Relaxed crystal structures

CeNi2O4 (P4/nmm), relaxed in r2SCAN+U:
{"group": "P4/nmm", "origin": 1, "cell": {"a": 4.004, "c": 9.796}, "sites": [["Ce", "2c", 0, 0.5, 0.1367], ["Ni", "2c", 0, 0.5, 0.7098], ["Ni", "2b", 0, 0, 0.5], ["O", "2a", 0, 0, 0], ["O", "4f", 0, 0, 0.2712], ["O", "2c", 0, 0.5, 0.5111]]}

Ni2ThO4 (P4/nmm), relaxed in r2SCAN+U:
{"group": "P4/nmm", "origin": 1, "cell": {"a": 4.058, "c": 9.954}, "sites": [["Th", "2c", 0, 0.5, 0.1399], ["Ni", "2c", 0, 0.5, 0.7028], ["Ni", "2b", 0, 0, 0.5], ["O", "2a", 0, 0, 0], ["O", "4f", 0, 0, 0.275], ["O", "2c", 0, 0.5, 0.5083]]}

Ni18ThO20 (P4/nmm), relaxed in r2SCAN+U:
{"group": "P4/nmm", "origin": 1, "cell": {"a": 4.157, "c": 43.329}, "sites": [["Th", "2c", 0, 0.5, 0.0319], ["Ni", "2c", 0, 0.5, 0.933], ["Ni", "4f", 0, 0, 0.1121], ["Ni", "2c", 0, 0.5, 0.1607], ["Ni", "2c", 0, 0.5, 0.8389], ["Ni", "4f", 0, 0, 0.2092], ["Ni", "2c", 0, 0.5, 0.2577], ["Ni", "2c", 0, 0.5, 0.7423], ["Ni", "4f", 0, 0, 0.3062], ["Ni", "2c", 0, 0.5, 0.3546], ["Ni", "2c", 0, 0.5, 0.6454], ["Ni", "4f", 0, 0, 0.4031], ["Ni", "2c", 0, 0.5, 0.4515], ["Ni", "2c", 0, 0.5, 0.5485], ["Ni", "2b", 0, 0, 0.5], ["O", "2a", 0, 0, 0], ["O", "4f", 0, 0, 0.062], ["O", "2c", 0, 0.5, 0.1137], ["O", "2c", 0, 0.5, 0.8879], ["O", "4f", 0, 0, 0.1607], ["O", "2c", 0, 0.5, 0.2094], ["O", "2c", 0, 0.5, 0.7908], ["O", "4f", 0, 0, 0.2577], ["O", "2c", 0, 0.5, 0.3062], ["O", "2c", 0, 0.5, 0.6938], ["O", "4f", 0, 0, 0.3546], ["O", "2c", 0, 0.5, 0.4031], ["O", "2c", 0, 0.5, 0.5969], ["O", "4f", 0, 0, 0.4515], ["O", "2c", 0, 0.5, 0.5]]}

PbNi3O4 (P4/nmm), relaxed in r2SCAN+U:
{"group": "P4/nmm", "origin": 1, "cell": {"a": 4.089, "c": 12.515}, "sites": [["Pb", "2c", 0, 0.5, 0.0916], ["Ni", "2c", 0, 0.5, 0.33], ["Ni", "2c", 0, 0.5, 0.6647], ["Ni", "2b", 0, 0, 0.5], ["O", "2a", 0, 0, 0], ["O", "4f", 0, 0, 0.3321], ["O", "2c", 0, 0.5, 0.4991]]}

PbNi19O20 (P4/nmm), relaxed in r2SCAN+U:
{"group": "P4/nmm", "origin": 1, "cell": {"a": 4.163, "c": 45.903}, "sites": [["Pb", "2c", 0, 0.5, 0.0243], ["Ni", "2c", 0, 0.5, 0.0889], ["Ni", "2c", 0, 0.5, 0.9101], ["Ni", "4f", 0, 0, 0.1344], ["Ni", "2c", 0, 0.5, 0.1802], ["Ni", "2c", 0, 0.5, 0.8197], ["Ni", "4f", 0, 0, 0.2259], ["Ni", "2c", 0, 0.5, 0.2716], ["Ni", "2c", 0, 0.5, 0.7284], ["Ni", "4f", 0, 0, 0.3173], ["Ni", "2c", 0, 0.5, 0.363], ["Ni", "2c", 0, 0.5, 0.637], ["Ni", "4f", 0, 0, 0.4087], ["Ni", "2c", 0, 0.5, 0.4543], ["Ni", "2c", 0, 0.5, 0.5457], ["Ni", "2b", 0, 0, 0.5], ["O", "2a", 0, 0, 0], ["O", "4f", 0, 0, 0.0892], ["O", "2c", 0, 0.5, 0.1344], ["O", "2c", 0, 0.5, 0.8654], ["O", "4f", 0, 0, 0.1803], ["O", "2c", 0, 0.5, 0.2259], ["O", "2c", 0, 0.5, 0.7741], ["O", "4f", 0, 0, 0.2716], ["O", "2c", 0, 0.5, 0.3173], ["O", "2c", 0, 0.5, 0.6827], ["O", "4f", 0, 0, 0.363], ["O", "2c", 0, 0.5, 0.4087], ["O", "2c", 0, 0.5, 0.5913], ["O", "4f", 0, 0, 0.4543], ["O", "2c", 0, 0.5, 0.5]]}

PbNi2O3 (P4/nmm), relaxed in r2SCAN+U:
{"group": "P4/nmm", "origin": 1, "cell": {"a": 4.126, "c": 18.4}, "sites": [["Pb", "2c", 0, 0.5, 0.0614], ["Pb", "2c", 0, 0.5, 0.7924], ["Ni", "2c", 0, 0.5, 0.2773], ["Ni", "4f", 0, 0, 0.3848], ["Ni", "2c", 0, 0.5, 0.5009], ["O", "2a", 0, 0, 0], ["O", "4f", 0, 0, 0.2664], ["O", "2c", 0, 0.5, 0.3845], ["O", "2c", 0, 0.5, 0.6115], ["O", "2b", 0, 0, 0.5]]}

Pb2ZnNi3O6 (P4/nmm), relaxed in r2SCAN+U:
{"group": "P4/nmm", "origin": 1, "cell": {"a": 4.128, "c": 18.698}, "sites": [["Pb", "2c", 0, 0.5, 0.0604], ["Pb", "2c", 0, 0.5, 0.7921], ["Zn", "2c", 0, 0.5, 0.2817], ["Ni", "4f", 0, 0, 0.3865], ["Ni", "2c", 0, 0.5, 0.5014], ["O", "2a", 0, 0, 0], ["O", "4f", 0, 0, 0.2663], ["O", "2c", 0, 0.5, 0.3877], ["O", "2c", 0, 0.5, 0.6105], ["O", "2b", 0, 0, 0.5]]}

PbNi6O7 (P4/nmm), relaxed in r2SCAN+U:
{"group": "P4/nmm", "origin": 1, "cell": {"a": 4.162, "c": 34.921}, "sites": [["Pb", "2c", 0, 0.5, 0.0319], ["Pb", "2c", 0, 0.5, 0.8926], ["Ni", "2c", 0, 0.5, 0.143], ["Ni", "4f", 0, 0, 0.1994], ["Ni", "2c", 0, 0.5, 0.26], ["Ni", "2c", 0, 0.5, 0.7405], ["Ni", "4f", 0, 0, 0.3198], ["Ni", "2c", 0, 0.5, 0.3799], ["Ni", "2c", 0, 0.5, 0.6201], ["Ni", "4f", 0, 0, 0.4399], ["Ni", "2c", 0, 0.5, 0.5], ["O", "2a", 0, 0, 0], ["O", "4f", 0, 0, 0.1377], ["O", "2c", 0, 0.5, 0.1994], ["O", "2c", 0, 0.5, 0.799], ["O", "4f", 0, 0, 0.2596], ["O", "2c", 0, 0.5, 0.3197], ["O", "2c", 0, 0.5, 0.6801], ["O", "4f", 0, 0, 0.3798], ["O", "2c", 0, 0.5, 0.4399], ["O", "2c", 0, 0.5, 0.5601], ["O", "2b", 0, 0, 0.5]]}
